Relaxed structures from a DFT study of the aqueous cleavage of the Si-Ge bond of SiH(SiH3)2-GeH3 (a cluster model of SiGe) by water; 3 further explicit waters

They can include metastable forms and fragments. Learned potentials proposed many of the starting structures.

The reactants' complex (1 Ge, 18 H, 4 O and 3 Si atoms, singlet), relaxed in B3LYP-D4 in a continuum of water:
26
pbc="F F F"
Si -2.59 2.37 0.939
Si -0.658 1.108 0.525
Si 1 2.479 -0.405
Ge 0.127 0.164 2.582
O 2.255 -1.457 -0.277
O 0.065 -2.99 0.38
O -1.042 -2.38 -2.068
O 1.042 -0.661 -2.606
H -3.653 1.533 1.558
H -3.131 2.957 -0.316
H -2.27 3.482 1.873
H -0.988 0.009 -0.42
H 1.207 3.663 0.471
H 2.293 1.756 -0.52
H 0.606 2.963 -1.755
H -0.673 -1.108 2.937
H -0.038 1.177 3.734
H 1.62 -0.216 2.492
H 2.387 -0.758 0.382
H 1.498 -1.993 0.068
H -0.48 -2.594 1.077
H -0.42 -2.81 -0.464
H -1.02 -3.132 -2.679
H -0.315 -1.779 -2.37
H 1.561 -0.883 -1.792
H 1.618 -0.903 -3.346

The products' complex (1 Ge, 18 H, 4 O and 3 Si atoms, singlet), relaxed in B3LYP-D4 in a continuum of water:
26
pbc="F F F"
Si -0.439 -2.485 -1.482
Si -0.133 -2 0.803
Si 2.126 -2.172 1.422
Ge 0.88 1.425 -1.991
O -1.474 3.177 0.637
O -2.703 0.791 0.108
O 0.693 1.86 1.731
O -0.639 -0.466 1.206
H -1.793 -2.071 -1.94
H 0.571 -1.806 -2.334
H -0.304 -3.955 -1.682
H -0.916 -3.012 1.573
H 2.959 -1.214 0.649
H 2.61 -3.551 1.147
H 2.307 -1.888 2.872
H -0.576 0.939 -1.926
H 0.934 2.934 -1.695
H 1.443 1.161 -3.4
H -0.661 2.799 1.056
H -2.339 1.702 0.253
H -2.671 0.661 -0.853
H 1.725 0.667 -0.955
H 0.306 0.968 1.56
H 1.45 1.918 1.129
H -1.453 -0.073 0.775
H -1.904 3.692 1.336

An intermediate (1 Ge, 18 H, 4 O and 3 Si atoms, singlet), relaxed in B3LYP-D4 in a continuum of water:
26
pbc="F F F"
Si 0.975 1.287 0.823
Si -0.397 0.632 -0.946
Si 0.71 -0.39 -2.728
Ge 0.749 2.972 -2.151
O -2.134 -0.601 2.374
O -1.209 -0.759 -0.15
O 0.371 -2.69 0.849
O -0.434 -2.252 3.17
H 0.609 2.639 1.327
H 2.389 1.336 0.363
H 0.935 0.372 2.005
H -1.619 1.418 -1.255
H 2.18 -0.204 -2.582
H 0.474 -1.866 -2.81
H 0.308 0.171 -4.048
H 0.534 4.339 -1.371
H 2.25 3.202 -2.614
H 0.02 3.364 -3.505
H -1.999 0.296 2.718
H 1.296 -2.434 0.707
H -0.868 -3.042 3.539
H -1.905 -1.177 -0.682
H -0.179 -1.993 0.391
H -0.022 -2.507 2.226
H -1.181 -1.541 2.934
H -1.854 -0.572 1.416

An intermediate (1 Ge, 18 H, 4 O and 3 Si atoms, singlet), relaxed in B3LYP-D4 in a continuum of water:
26
pbc="F F F"
Si 3.242 1.025 -0.472
Si 1.827 -0.035 1.073
Si 0.472 1.538 2.183
Ge -1.959 -1.742 1.648
O -0.555 1.977 -1.924
O 0.886 -1.14 0.221
O -2.48 -1.681 -2.023
O -0.171 -0.567 -2.062
H 3.996 0.032 -1.282
H 4.214 1.877 0.265
H 2.462 1.891 -1.395
H 2.662 -0.759 2.073
H -0.596 2.021 1.265
H -0.163 0.993 3.41
H 1.309 2.706 2.574
H -2.396 -2.863 2.691
H -3.103 -2.112 0.579
H -2.789 -0.559 2.321
H -1.09 -1.029 -2.066
H -0.864 2.202 -1.031
H 0.299 2.433 -2.011
H 0.032 -1.421 0.713
H -2.495 -2.548 -2.461
H -2.698 -1.865 -1.084
H 0.287 -0.818 -1.184
H -0.329 0.444 -2.023

An intermediate (1 Ge, 18 H, 4 O and 3 Si atoms, singlet), relaxed in B3LYP-D4 in a continuum of water:
26
pbc="F F F"
Si 1.109 2.427 -1.361
Si 1.426 1.328 0.688
Si 3.11 -0.303 0.69
Ge 0.498 -1.1 -1.707
O -0.062 0.649 1.264
O -2.321 1.311 0.422
O -0.608 -1.748 1.505
O -3.197 -1.281 0.685
H 2.101 1.967 -2.363
H 1.313 3.895 -1.168
H -0.272 2.246 -1.876
H 1.708 2.341 1.75
H 2.577 -1.645 1.028
H 3.787 -0.334 -0.63
H 4.133 0.043 1.722
H 0.35 -2.502 -0.914
H 0.798 -1.81 -3.114
H -1.08 -0.961 -1.963
H -0.986 1.005 0.899
H -0.221 -0.411 1.39
H -2.755 0.421 0.446
H -1.572 -1.702 1.285
H -2.279 1.554 -0.517
H -0.206 -2.188 0.726
H -3.394 -1.74 -0.148
H -3.958 -1.462 1.261
